Relaxed structures from a DFT study of interstitial H in a stack of monoclinic HfO2(010) between Mo(110) electrodes with 5.6 more O per nm²

They can include metastable forms and reference structures, such as a clean host or a free molecule. Learned potentials proposed many of the starting structures, and made any amorphous part.

A periodic cell (HHf56Mo75O124), relaxed in r2SCAN:
256
Lattice="10.59 0 0 -1.6816 10.0883 0 -0.1836 -0.7258 30.254" pbc="T T T"
Mo 4.966 2.482 0.046
Mo 7.854 5.64 0.008
Mo 7.553 0.49 0.104
Mo 7.624 3.085 0.087
Mo -0.22 3.837 0.12
Mo -0.07 6.457 0.066
Mo 8.105 8.352 0.072
Mo 0.178 9.116 0.113
Mo 6.165 1.386 2.142
Mo 3.741 3.437 2.135
Mo 3.983 6.123 2.119
Mo 4.215 8.788 2.112
Mo 0.762 0.046 2.163
Mo 3.468 0.72 2.163
Mo 8.948 2.094 2.236
Mo 1.013 2.715 2.169
Mo 6.436 4.106 2.237
Mo 9.124 4.777 2.24
Mo 1.286 5.447 2.215
Mo 6.653 6.782 2.209
Mo -1.19 7.42 2.221
Mo 1.516 8.101 2.202
Mo 6.976 9.494 2.15
Mo 7.405 0.41 4.378
Mo 10.105 1.072 4.391
Mo 2.244 1.752 4.377
Mo 4.937 2.419 4.367
Mo 7.654 3.1 4.381
Mo -0.207 3.771 4.426
Mo 2.508 4.46 4.379
Mo 5.185 5.109 4.397
Mo 7.918 5.781 4.427
Mo 0.042 6.449 4.432
Mo 2.764 7.141 4.396
Mo 5.468 7.799 4.385
Mo 8.187 8.476 4.423
Mo 0.296 9.136 4.414
Mo 3.017 9.812 4.362
Mo 6.196 1.389 6.512
Mo 1.059 2.773 6.539
Mo 0.765 0.038 6.643
Mo 3.49 0.75 6.588
Mo 8.911 2.067 6.599
Mo 3.726 3.446 6.635
Mo 6.401 4.095 6.557
Mo 9.166 4.775 6.619
Mo 6.672 6.785 6.617
Mo 1.517 8.145 6.623
Mo 4.242 8.818 6.601
Mo 6.954 9.455 6.615
Mo 1.267 5.471 6.665
Mo 3.962 6.136 6.655
Mo -1.204 7.43 6.683
Mo 3.051 9.851 8.64
Mo 10.195 1.296 8.664
Mo 5.025 2.38 8.714
Mo 7.586 2.954 8.678
Mo 7.863 5.633 8.729
Mo 0.236 9.194 8.738
Mo 7.39 0.39 8.824
Mo 2.24 1.738 8.774
Mo 2.419 4.307 8.824
Mo 5.279 5.109 8.825
Mo 5.447 7.798 8.831
Mo -0.193 3.901 8.854
Mo 0.073 6.543 8.925
Mo 2.697 7.25 8.877
Mo 8.001 8.44 8.906
O 9.315 0.095 9.98
O 3.563 5.455 10.061
O 9.432 5.408 10.209
O -0.971 8.13 10.293
O -0.245 2.521 10.541
O 2.407 2.904 10.543
O 4.072 7.918 10.549
O 2.127 0.25 10.643
O 6.535 5.294 10.614
O 6.807 7.879 10.588
O 5.008 2.788 10.698
O 7.763 2.962 10.687
O 1.361 7.133 10.664
O 7.013 0.374 10.949
Hf 8.783 1.418 11.512
Hf 3.656 1.468 11.482
Hf 8.085 6.468 11.492
Hf 2.934 6.461 11.718
Hf 0.969 3.48 11.908
Hf 0.305 8.678 11.898
Hf 6.337 3.659 11.96
Hf 5.487 8.738 11.967
O 2.08 9.714 12.508
O 2.627 4.697 12.624
O 8.898 -0.287 12.705
O 7.978 4.834 12.732
O -1.162 7.374 12.922
O 2.228 2.224 13.029
O -0.425 2.275 13.045
O 4.872 2.283 13.129
O 6.778 7.317 13.127
O 4.146 7.372 13.092
O 7.538 2.314 13.153
O 1.513 7.351 13.19
O 0.076 4.757 13.327
O 1.06 -0.309 13.446
O 5.309 4.804 13.371
O 6.31 -0.305 13.571
Hf 3.662 3.689 14.101
Hf 8.943 3.731 14.102
Hf 8.175 8.717 14.086
Hf 2.91 8.755 14.15
Hf 0.883 1.479 14.482
Hf 0.16 6.445 14.526
Hf 6.262 1.448 14.581
Hf 5.483 6.468 14.565
H 2.351 -0.276 15.233
O 4.478 0.388 15.244
O 9.866 0.363 15.247
O 3.709 5.409 15.23
O 9.022 5.423 15.237
O 2.377 2.729 15.577
O 7.7 2.829 15.629
O 6.902 7.872 15.621
O -0.253 2.836 15.676
O 5.033 2.84 15.73
O -1.033 7.834 15.683
O 4.247 7.841 15.7
O 1.593 7.89 15.66
O 1.938 0.242 15.944
O 1.078 5.408 16.018
O 6.378 5.405 16.047
O 7.165 0.399 16.111
Hf 8.92 1.426 16.72
Hf 2.823 6.459 16.711
Hf 8.101 6.47 16.715
Hf 3.675 1.466 16.773
Hf 1.044 3.684 17.146
Hf 6.362 3.685 17.17
Hf 0.22 8.592 17.244
Hf 5.52 8.73 17.16
O 3.607 -0.316 17.842
O 8.932 -0.31 17.828
O 2.803 4.704 17.796
O 8.099 4.736 17.825
O -0.371 2.289 18.188
O 2.266 2.266 18.237
O 4.931 2.285 18.222
O -1.207 7.313 18.215
O 4.08 7.336 18.206
O 7.574 2.295 18.285
O 1.442 7.29 18.303
O 6.736 7.333 18.275
O 0.984 -0.311 18.606
O 6.288 -0.323 18.671
O 0.161 4.723 18.651
O 5.444 4.735 18.657
Hf 3.708 3.7 19.328
Hf 9.002 3.677 19.314
Hf 2.872 8.729 19.326
Hf 8.152 8.725 19.317
Hf 0.995 1.411 19.745
Hf 6.305 1.416 19.768
Hf 0.16 6.431 19.797
Hf 5.447 6.476 19.753
O 4.566 0.365 20.432
O 9.859 0.367 20.41
O 3.698 5.428 20.404
O 9.007 5.412 20.415
O 2.428 2.798 20.774
O 7.726 2.811 20.784
O 1.587 7.854 20.795
O 6.875 7.868 20.783
O -0.214 2.805 20.857
O 5.074 2.814 20.862
O -1.061 7.854 20.866
O 4.231 7.851 20.892
O 1.913 0.363 21.232
O 7.216 0.367 21.247
O 6.354 5.425 21.234
O 1.075 5.4 21.258
Hf 3.647 1.415 21.912
Hf 8.949 1.43 21.914
Hf 2.805 6.477 21.937
Hf 8.088 6.482 21.909
Hf 1.071 3.648 22.35
Hf 6.358 3.687 22.331
Hf 0.23 8.719 22.35
Hf 5.509 8.725 22.362
O 3.639 -0.306 23.041
O 8.941 -0.303 23.023
O 2.813 4.719 22.994
O 8.097 4.739 22.973
O -0.348 2.274 23.376
O 4.93 2.285 23.368
O 7.582 2.292 23.416
O 1.438 7.328 23.428
O 4.074 7.347 23.429
O 6.727 7.332 23.434
O -1.207 7.351 23.381
O 2.291 2.277 23.47
O 6.263 -0.301 23.819
O 0.168 4.727 23.807
O 5.451 4.728 23.825
O 1.032 -0.307 23.852
Hf 3.708 3.676 24.49
Hf 9.009 3.697 24.465
Hf 2.878 8.764 24.545
Hf 8.195 8.751 24.485
Hf 6.278 1.448 24.917
Hf 0.173 6.438 24.918
Hf 5.464 6.449 24.946
Hf 1.042 1.396 25.006
O 3.738 5.364 25.628
O 9.017 5.428 25.571
O 9.963 0.319 25.692
O 4.616 0.364 25.73
O 7.686 2.873 25.885
O 1.603 7.802 25.916
O 6.937 7.868 25.91
O -0.261 2.812 25.987
O 5.084 2.826 26.008
O 2.387 2.875 25.983
O -1.012 7.858 26.079
O 4.258 7.779 26.174
O 7.306 0.332 26.253
O 1.039 5.405 26.432
O 6.408 5.473 26.414
O 2.094 0.362 26.473
Hf 8.88 1.516 27.04
Hf 2.792 6.363 27.13
Hf 8.17 6.508 27.133
Hf 3.684 1.673 27.158
Hf 0.309 8.651 27.447
Hf 5.688 8.758 27.381
Hf 6.421 3.744 27.524
Hf 0.864 3.622 27.601
O 8.086 4.831 28.224
O 7.385 2.179 28.313
O 8.706 -0.094 28.382
O 1.987 7.8 28.435
O -0.467 2.232 28.494
O 2.163 2.346 28.509
O 4.719 3.061 28.497
O 2.143 4.944 28.539
O 6.806 7.382 28.481
O -0.876 7.202 28.626
O 3.941 0.475 28.829
O 4.216 6.066 28.822
O 1.091 -0.27 28.924
O 4.492 8.794 29.027
Mo 9.916 0.38 30.074
Mo 2.109 1.009 30.209
Mo 2.181 3.662 30.239
Mo 5.012 4.458 30.166
Mo 2.477 6.346 30.171
Mo 5.385 7.069 30.177
Mo 2.656 8.995 30.184

A periodic cell (HHf56Mo75O124), relaxed in r2SCAN:
256
Lattice="10.59 0 0 -1.6816 10.0883 0 -0.1836 -0.7258 30.254" pbc="T T T"
Mo 4.967 2.482 0.045
Mo 7.857 5.64 0.007
Mo 7.554 0.491 0.101
Mo 7.624 3.085 0.086
Mo -0.22 3.835 0.119
Mo -0.069 6.455 0.066
Mo 8.11 8.349 0.066
Mo 0.183 9.114 0.111
Mo 6.168 1.384 2.141
Mo 3.743 3.436 2.133
Mo 3.985 6.122 2.119
Mo 4.218 8.787 2.109
Mo 6.978 9.492 2.147
Mo 0.763 0.044 2.157
Mo 3.472 0.72 2.163
Mo 8.95 2.092 2.234
Mo 1.014 2.714 2.168
Mo 6.438 4.105 2.237
Mo 9.125 4.774 2.24
Mo 1.287 5.445 2.213
Mo 6.654 6.781 2.205
Mo -1.188 7.418 2.219
Mo 1.519 8.1 2.201
Mo 7.407 0.407 4.376
Mo 10.107 1.069 4.391
Mo 2.247 1.749 4.372
Mo 4.94 2.417 4.365
Mo 7.657 3.096 4.381
Mo -0.205 3.767 4.424
Mo 2.51 4.457 4.379
Mo 5.186 5.105 4.396
Mo 7.92 5.778 4.427
Mo 0.044 6.445 4.429
Mo 2.767 7.139 4.394
Mo 5.47 7.796 4.383
Mo 8.187 8.472 4.418
Mo 0.298 9.134 4.41
Mo 3.021 9.81 4.359
Mo 6.2 1.384 6.512
Mo 1.06 2.765 6.535
Mo 0.767 0.034 6.633
Mo 3.496 0.748 6.582
Mo 8.914 2.06 6.6
Mo 3.727 3.44 6.634
Mo 6.403 4.088 6.556
Mo 9.168 4.767 6.619
Mo 6.673 6.777 6.614
Mo 1.524 8.138 6.616
Mo 4.246 8.813 6.6
Mo 6.956 9.447 6.613
Mo 1.271 5.462 6.66
Mo 3.964 6.132 6.655
Mo -1.2 7.424 6.679
Mo 3.042 9.844 8.634
Mo 10.206 1.284 8.663
Mo 5.027 2.37 8.717
Mo 7.586 2.943 8.681
Mo 7.858 5.626 8.725
Mo 0.249 9.199 8.724
Mo 7.392 0.381 8.832
Mo 2.238 1.734 8.776
Mo 2.419 4.293 8.821
Mo 5.282 5.099 8.821
Mo 5.445 7.791 8.833
Mo -0.19 3.887 8.855
Mo 0.069 6.523 8.902
Mo 2.709 7.242 8.877
Mo 7.994 8.435 8.895
O 9.319 0.09 9.977
O 3.565 5.431 10.061
O 9.43 5.406 10.2
O -0.937 8.1 10.22
O -0.245 2.523 10.557
O 2.402 2.876 10.563
O 6.53 5.274 10.615
O 4.097 7.881 10.566
O 6.824 7.864 10.595
O 2.083 0.232 10.693
O 5.006 2.759 10.701
O 7.765 2.944 10.688
O 1.389 7.071 10.67
O 7.03 0.362 10.962
Hf 3.652 1.443 11.499
Hf 8.804 1.412 11.528
Hf 8.078 6.44 11.499
Hf 2.973 6.419 11.742
Hf 0.381 8.566 11.78
Hf 0.98 3.424 11.953
Hf 6.337 3.634 11.961
Hf 5.494 8.726 11.967
O 2.111 9.667 12.469
O 2.631 4.663 12.635
O 7.978 4.816 12.737
O 7.281 9.777 12.689
O -1.161 7.414 12.874
O -0.396 2.236 13.079
O 2.247 2.186 13.086
O 4.891 2.275 13.124
O 6.774 7.301 13.141
O 4.15 7.37 13.106
O 7.556 2.299 13.153
O 1.523 7.319 13.183
O 0.076 4.743 13.323
O 5.308 4.809 13.36
O 6.343 -0.318 13.582
O -0.48 9.712 13.562
Hf 3.688 3.685 14.118
Hf 8.954 3.709 14.104
Hf 8.125 8.676 14.117
Hf 2.909 8.761 14.158
H 0.039 9.363 14.309
Hf 0.17 6.422 14.531
Hf 6.275 1.438 14.591
Hf 0.951 1.521 14.64
Hf 5.47 6.457 14.585
O 4.502 0.397 15.229
O 9.868 0.364 15.231
O 3.708 5.417 15.237
O 9.023 5.426 15.227
O 2.388 2.823 15.604
O 7.709 2.824 15.63
O -1.028 7.856 15.625
O 1.594 7.887 15.638
O 6.896 7.866 15.628
O 5.038 2.841 15.72
O -0.246 2.853 15.706
O 4.246 7.849 15.713
O 1.891 0.367 16.049
O 1.073 5.416 16.028
O 7.174 0.396 16.123
O 6.378 5.401 16.053
Hf 3.632 1.439 16.744
Hf 8.927 1.42 16.729
Hf 2.81 6.481 16.724
Hf 8.11 6.462 16.726
Hf 1.052 3.708 17.187
Hf 6.353 3.675 17.172
Hf 0.227 8.712 17.167
Hf 5.517 8.731 17.179
O 3.64 -0.306 17.828
O 8.946 -0.313 17.825
O 2.794 4.739 17.823
O 8.101 4.733 17.82
O -0.37 2.299 18.202
O 4.923 2.287 18.217
O -1.202 7.348 18.176
O 4.082 7.341 18.214
O 2.271 2.303 18.272
O 7.575 2.295 18.287
O 1.439 7.335 18.285
O 6.739 7.331 18.276
O 1.007 -0.313 18.662
O 6.297 -0.323 18.685
O 0.15 4.747 18.659
O 5.447 4.736 18.659
Hf 3.709 3.696 19.327
Hf 8.998 3.688 19.322
Hf 2.864 8.73 19.327
Hf 8.165 8.73 19.319
Hf 0.995 1.42 19.755
Hf 6.294 1.424 19.764
Hf 0.159 6.473 19.771
Hf 5.446 6.477 19.755
O 4.55 0.375 20.425
O 9.846 0.38 20.41
O 3.704 5.43 20.413
O 8.996 5.438 20.399
O 2.427 2.81 20.792
O 7.719 2.821 20.784
O 1.583 7.869 20.796
O 6.873 7.875 20.784
O -0.223 2.822 20.863
O 5.07 2.82 20.867
O -1.063 7.866 20.867
O 4.226 7.858 20.893
O 1.065 5.42 21.247
O 6.352 5.431 21.24
O 1.902 0.38 21.259
O 7.202 0.38 21.256
Hf 3.642 1.423 21.916
Hf 8.942 1.437 21.912
Hf 2.8 6.481 21.93
Hf 8.088 6.488 21.905
Hf 1.068 3.665 22.343
Hf 6.354 3.693 22.331
Hf 0.227 8.727 22.352
Hf 5.505 8.732 22.358
O 3.638 -0.3 23.044
O 8.938 -0.296 23.023
O 2.806 4.732 22.998
O 8.097 4.744 22.969
O -0.351 2.28 23.378
O 4.925 2.291 23.372
O 7.577 2.3 23.42
O 1.435 7.336 23.432
O 6.724 7.34 23.437
O -1.21 7.358 23.382
O 4.071 7.351 23.43
O 2.287 2.289 23.478
O 6.262 -0.298 23.824
O 0.163 4.735 23.808
O 5.446 4.734 23.828
O 1.03 -0.304 23.861
Hf 3.702 3.683 24.489
Hf 9.005 3.702 24.462
Hf 2.875 8.768 24.543
Hf 8.189 8.758 24.483
Hf 6.273 1.453 24.916
Hf 0.169 6.444 24.915
Hf 5.459 6.455 24.942
Hf 1.035 1.404 25.001
O 3.733 5.37 25.63
O 9.01 5.434 25.57
O 9.956 0.325 25.692
O 4.612 0.368 25.733
O 7.682 2.878 25.887
O 1.6 7.807 25.919
O 6.933 7.873 25.912
O -0.266 2.819 25.987
O 5.079 2.831 26.009
O 2.381 2.882 25.991
O -1.018 7.862 26.083
O 4.255 7.783 26.177
O 7.3 0.339 26.258
O 1.032 5.412 26.435
O 6.402 5.478 26.416
O 2.089 0.367 26.474
Hf 8.877 1.522 27.039
Hf 2.787 6.368 27.129
Hf 8.164 6.51 27.13
Hf 3.681 1.675 27.156
Hf 0.304 8.656 27.44
Hf 5.684 8.763 27.379
Hf 6.417 3.747 27.52
Hf 0.865 3.623 27.595
O 8.083 4.834 28.224
O 7.383 2.184 28.315
O 8.703 -0.09 28.385
O 1.977 7.802 28.441
O -0.466 2.235 28.492
O 2.161 2.347 28.513
O 4.718 3.062 28.5
O 2.142 4.945 28.538
O 6.803 7.386 28.483
O -0.883 7.206 28.635
O 3.939 0.477 28.83
O 4.214 6.068 28.823
O 1.092 -0.27 28.925
O 4.491 8.795 29.028
Mo 9.917 0.38 30.074
Mo 2.114 1.008 30.207
Mo 2.181 3.664 30.237
Mo 5.01 4.459 30.166
Mo 2.48 6.345 30.17
Mo 5.387 7.068 30.175
Mo 2.657 8.997 30.185

A periodic cell (HHf56Mo75O124), relaxed in r2SCAN:
256
Lattice="10.59 0 0 -1.6816 10.0883 0 -0.1836 -0.7258 30.254" pbc="T T T"
Mo 7.865 5.634 0.009
Mo 7.564 0.487 0.107
Mo 4.982 2.48 0.051
Mo 7.638 3.081 0.091
Mo -0.201 3.823 0.127
Mo -0.059 6.449 0.074
Mo 8.125 8.338 0.058
Mo 0.206 9.101 0.112
Mo 3.758 3.429 2.139
Mo 4 6.114 2.127
Mo 4.231 8.78 2.122
Mo 0.78 0.034 2.16
Mo 3.488 0.714 2.175
Mo 6.183 1.378 2.153
Mo 8.967 2.083 2.243
Mo 1.03 2.707 2.178
Mo 6.455 4.098 2.246
Mo 9.141 4.769 2.245
Mo 1.303 5.44 2.223
Mo 6.67 6.779 2.215
Mo -1.171 7.414 2.225
Mo 1.534 8.093 2.21
Mo 6.995 9.486 2.152
Mo 7.425 0.4 4.391
Mo 10.123 1.06 4.402
Mo 2.26 1.739 4.389
Mo 4.958 2.411 4.377
Mo 7.675 3.092 4.388
Mo -0.19 3.759 4.433
Mo 2.522 4.45 4.388
Mo 5.202 5.099 4.405
Mo 7.937 5.774 4.435
Mo 0.058 6.439 4.441
Mo 2.783 7.136 4.41
Mo 5.49 7.791 4.391
Mo 8.209 8.47 4.433
Mo 0.314 9.127 4.426
Mo 3.035 9.802 4.372
Mo 6.216 1.377 6.519
Mo 1.074 2.756 6.548
Mo 3.509 0.735 6.599
Mo 8.934 2.062 6.613
Mo 3.742 3.428 6.648
Mo 6.424 4.089 6.571
Mo 9.183 4.772 6.63
Mo 6.696 6.774 6.619
Mo 1.539 8.13 6.641
Mo 4.266 8.811 6.622
Mo 6.976 9.44 6.635
Mo 0.788 0.027 6.669
Mo 1.286 5.452 6.66
Mo 3.987 6.122 6.656
Mo -1.18 7.424 6.695
Mo 10.21 1.293 8.691
Mo 5.042 2.356 8.711
Mo 7.601 2.944 8.7
Mo 3.093 9.833 8.669
Mo 7.429 0.401 8.838
Mo 2.258 1.717 8.801
Mo 2.416 4.31 8.814
Mo 5.298 5.107 8.841
Mo 7.882 5.633 8.752
Mo 0.269 9.181 8.779
Mo -0.196 3.906 8.869
Mo 2.719 7.215 8.874
Mo 5.491 7.751 8.86
Mo 8.037 8.433 8.935
Mo 0.084 6.552 8.979
O 9.331 0.089 10.002
O 3.567 5.444 10.037
O 9.435 5.405 10.222
O -0.898 8.117 10.268
O -0.238 2.523 10.535
O 2.393 2.921 10.515
O 4.071 7.919 10.472
O 2.124 0.285 10.613
O 6.558 5.288 10.596
O 1.406 7.095 10.588
O 6.803 7.878 10.591
O 5.014 2.831 10.666
O 7.765 2.946 10.69
O 6.998 0.38 10.899
Hf 3.683 1.491 11.486
Hf 8.078 6.467 11.543
Hf 8.794 1.42 11.557
Hf 2.931 6.431 11.743
Hf 0.971 3.427 11.976
Hf 6.338 3.659 11.992
Hf 0.344 8.786 12.044
Hf 5.417 8.769 11.99
O 2.263 9.659 12.221
O 2.635 4.644 12.595
O 8.742 -0.272 12.732
O 7.974 4.829 12.735
O -1.158 7.395 12.931
O 2.254 2.161 13.03
O -0.446 2.285 13.051
O 4.887 2.302 13.095
O 1.535 7.206 13.104
O 6.758 7.316 13.106
O 4.124 7.39 13.068
O 0.736 -0.154 13.162
O 7.53 2.319 13.153
O 0.078 4.751 13.318
O 5.297 4.831 13.342
O 6.241 -0.287 13.555
H 0.909 9.198 13.957
Hf 3.67 3.687 14.121
Hf 8.967 3.712 14.123
Hf 8.126 8.727 14.053
Hf 2.758 8.794 14.127
Hf 0.165 6.461 14.528
Hf 0.939 1.356 14.562
Hf 6.25 1.428 14.594
Hf 5.442 6.492 14.571
O 9.833 0.333 15.241
O 4.466 0.422 15.222
O 3.699 5.415 15.216
O 9.035 5.422 15.238
O 2.384 2.795 15.563
O 7.703 2.825 15.632
O -1.065 7.865 15.624
O 6.862 7.87 15.609
O -0.245 2.792 15.661
O 5.028 2.853 15.703
O 1.579 7.8 15.673
O 4.208 7.853 15.698
O 1.065 5.376 16.006
O 6.362 5.406 16.027
O 1.847 0.371 16.082
O 7.155 0.395 16.111
Hf 3.6 1.442 16.733
Hf 8.919 1.418 16.714
Hf 2.801 6.459 16.713
Hf 8.09 6.479 16.694
Hf 1.035 3.674 17.132
Hf 0.209 8.699 17.133
Hf 6.342 3.685 17.154
Hf 5.496 8.722 17.15
O 3.628 -0.319 17.808
O 8.926 -0.316 17.819
O 2.783 4.706 17.803
O 8.081 4.742 17.81
O -0.389 2.288 18.189
O 4.907 2.286 18.207
O -1.218 7.337 18.169
O 4.07 7.332 18.211
O 2.251 2.289 18.27
O 7.558 2.296 18.28
O 1.429 7.322 18.292
O 6.722 7.33 18.269
O 0.14 4.728 18.638
O 0.995 -0.332 18.667
O 6.279 -0.33 18.675
O 5.431 4.734 18.653
Hf 3.69 3.69 19.307
Hf 8.983 3.688 19.293
Hf 2.844 8.724 19.302
Hf 8.15 8.724 19.297
Hf 0.978 1.408 19.737
Hf 6.278 1.418 19.741
Hf 0.145 6.458 19.744
Hf 5.431 6.475 19.738
O 4.53 0.369 20.415
O 9.829 0.372 20.403
O 3.687 5.424 20.405
O 8.982 5.428 20.391
O 2.415 2.804 20.791
O 7.707 2.818 20.78
O 1.57 7.865 20.797
O 6.86 7.87 20.782
O -0.237 2.813 20.858
O 5.058 2.81 20.865
O -1.075 7.853 20.865
O 4.213 7.851 20.894
O 1.053 5.414 21.242
O 6.338 5.428 21.238
O 1.886 0.378 21.262
O 7.186 0.379 21.253
Hf 3.633 1.417 21.898
Hf 8.931 1.434 21.891
Hf 2.789 6.476 21.912
Hf 8.079 6.481 21.887
Hf 1.058 3.658 22.324
Hf 6.345 3.686 22.313
Hf 0.216 8.717 22.332
Hf 5.496 8.727 22.341
O 3.629 -0.304 23.041
O 8.928 -0.298 23.017
O 2.796 4.728 22.996
O 8.089 4.739 22.966
O -0.36 2.272 23.376
O 4.915 2.285 23.373
O 7.567 2.296 23.422
O -1.222 7.349 23.384
O 1.424 7.333 23.435
O 4.059 7.345 23.434
O 6.713 7.337 23.438
O 2.277 2.287 23.483
O 6.255 -0.307 23.829
O 0.155 4.725 23.809
O 5.438 4.726 23.83
O 1.022 -0.316 23.863
Hf 8.994 3.695 24.447
Hf 3.692 3.68 24.475
Hf 2.862 8.765 24.526
Hf 8.175 8.754 24.466
Hf 6.265 1.448 24.905
Hf 0.158 6.436 24.901
Hf 5.447 6.451 24.931
Hf 1.023 1.397 24.983
O 3.723 5.362 25.635
O 9 5.425 25.569
O 9.946 0.318 25.692
O 4.603 0.362 25.737
O 7.678 2.873 25.892
O 1.596 7.803 25.924
O 6.927 7.869 25.913
O -0.271 2.813 25.985
O 5.074 2.824 26.014
O 2.375 2.876 26.002
O -1.027 7.85 26.091
O 4.25 7.774 26.192
O 7.29 0.342 26.271
O 1.024 5.412 26.439
O 6.393 5.477 26.422
O 2.083 0.362 26.479
Hf 8.879 1.519 27.037
Hf 2.782 6.369 27.122
Hf 8.153 6.5 27.118
Hf 3.682 1.665 27.15
Hf 0.296 8.651 27.423
Hf 5.684 8.76 27.372
Hf 6.417 3.738 27.509
Hf 0.88 3.611 27.571
O 8.079 4.832 28.23
O 7.394 2.188 28.328
O 8.707 -0.093 28.392
O -0.455 2.238 28.491
O 2.169 2.342 28.524
O 4.728 3.055 28.51
O 2.147 4.939 28.538
O 6.803 7.383 28.492
O 1.963 7.799 28.459
O -0.89 7.203 28.662
O 3.942 0.479 28.847
O 4.216 6.064 28.836
O 1.111 -0.281 28.934
O 4.5 8.787 29.038
Mo 9.928 0.373 30.077
Mo 2.132 1 30.207
Mo 2.184 3.66 30.234
Mo 5.018 4.461 30.174
Mo 2.488 6.338 30.169
Mo 5.397 7.067 30.177
Mo 2.673 8.995 30.194
